Relaxed surfaces of Zr2Se5S (Pm)

Miller indices refer to the conventional cell with roughly a = 5.4 Å, b = 3.7 Å, c = 9.5 Å, beta = 97.6°. A slab's termination, or an adsorbate's site, needn't be the most stable one. Unless it was free, the lattice is the bulk crystal's, which may come from another functional.

A (001) slab (2 S, 10 Se and 4 Zr atoms), relaxed in r2SCAN+rVV10 with the first 6 atoms held:
16
Lattice="3.7349 0 0 0 5.3719 0 0 0 30.5419" pbc="T T F"
Zr 0 4.645 12.02
Se 1.867 0.478 13.619
Se 1.867 3.503 13.695
Se 0 1.873 16.847
Se 0 4.905 16.895
Zr 1.867 0.722 18.536
Se 0 0.791 7.524
Se 0 3.131 7.521
Zr 1.867 1.962 9.189
Se 1.867 4.647 10.074
S 0 1.964 11.046
Se 1.867 3.404 19.422
S 0 0.721 20.393
Zr 0 3.405 21.368
Se 1.867 2.239 23.018
Se 1.867 4.589 22.995

A (10-3) slab (4 S, 20 Se and 8 Zr atoms), relaxed in r2SCAN+rVV10 with the first 18 atoms held:
32
Lattice="3.7349 0 0 0 17.5643 0 0 0 31.4745" pbc="T T F"
Zr 0 15.363 12.384
Se 1.867 10.89 13.217
Zr 1.867 1.573 13.356
Se 1.867 16.398 14.035
Se 0 3.452 14.113
Se 1.867 8.944 14.531
S 0 13.599 14.642
Zr 0 10.815 15.243
Se 0 1.497 15.399
Se 1.867 6.342 16.076
Zr 1.867 14.589 16.215
Se 1.867 11.85 16.894
Se 0 16.468 16.971
Se 1.867 4.396 17.389
S 0 9.051 17.5
Zr 0 6.266 18.102
Se 0 14.513 18.257
Zr 1.867 10.041 19.073
Se 1.867 2.693 7.792
Se 1.867 0.49 8.62
Zr 0 2.173 9.784
Se 1.867 15.521 10.383
Se 1.867 3.425 11.215
Se 1.867 13.504 11.583
S 0 0.505 11.816
Se 1.867 7.339 19.749
Se 0 11.896 19.929
S 0 4.508 20.207
Se 0 9.868 21.096
Zr 1.867 5.428 21.676
Se 0 7.046 22.927
Se 0 4.807 23.644

A (102) slab (4 S, 20 Se and 8 Zr atoms), relaxed in r2SCAN+rVV10 with the first 12 atoms held:
32
Lattice="3.7349 0 0 0 15.2014 0 0 0 29.5116" pbc="T T F"
Se 0 11.475 12.203
Zr 1.867 9.529 12.827
Zr 0 5.664 13.404
Se 1.867 3.733 14.023
Se 0 13.837 14.106
S 0 8.387 14.294
Se 1.867 11.1 15.171
Se 1.867 5.631 15.406
Se 0 0.51 15.506
Zr 1.867 13.765 16.13
Zr 0 9.9 16.707
Se 1.867 7.97 17.326
Se 0 5.207 7.491
Se 1.867 2.533 8.55
Se 0 7.133 8.827
Zr 1.867 5.212 9.494
Zr 0 1.671 10.244
Se 1.867 14.825 10.545
Se 0 9.602 10.796
S 0 4.173 11.061
Se 1.867 6.855 11.852
Se 1.867 1.271 12.223
Se 0 3.113 17.527
S 0 12.619 17.596
Se 1.867 0.109 18.433
Se 1.867 9.86 18.718
Se 0 4.667 19.291
Zr 1.867 2.604 19.497
Zr 0 14.153 20.031
Se 1.867 12.241 20.682
S 0 1.569 20.894
Se 1.867 14.16 22.033

A (10-2) slab (3 S, 15 Se and 6 Zr atoms), relaxed in r2SCAN+rVV10 with the first 12 atoms held:
24
Lattice="3.7349 0 0 0 13.3264 0 0 0 30.4486" pbc="T T F"
Se 1.867 10.317 12.968
Zr 0 12.297 13.262
Zr 1.867 2.866 13.402
Se 0 4.863 13.738
Se 1.867 0.336 14.653
Se 1.867 8.107 15.035
Se 0 3.23 15.413
S 0 11.059 15.846
Se 1.867 6.488 16.736
Zr 0 8.468 17.03
Zr 1.867 12.363 17.17
Se 0 1.034 17.505
Se 1.867 2.714 7.723
Se 1.867 0.762 9.036
Zr 0 2.664 9.782
Se 1.867 4.201 10.903
Se 1.867 11.956 11.28
S 0 1.485 12.128
Se 1.867 9.878 18.411
Se 0 12.702 19.17
S 0 7.212 19.47
Zr 1.867 8.431 20.703
Se 0 10.286 21.563
Se 0 8.263 22.761
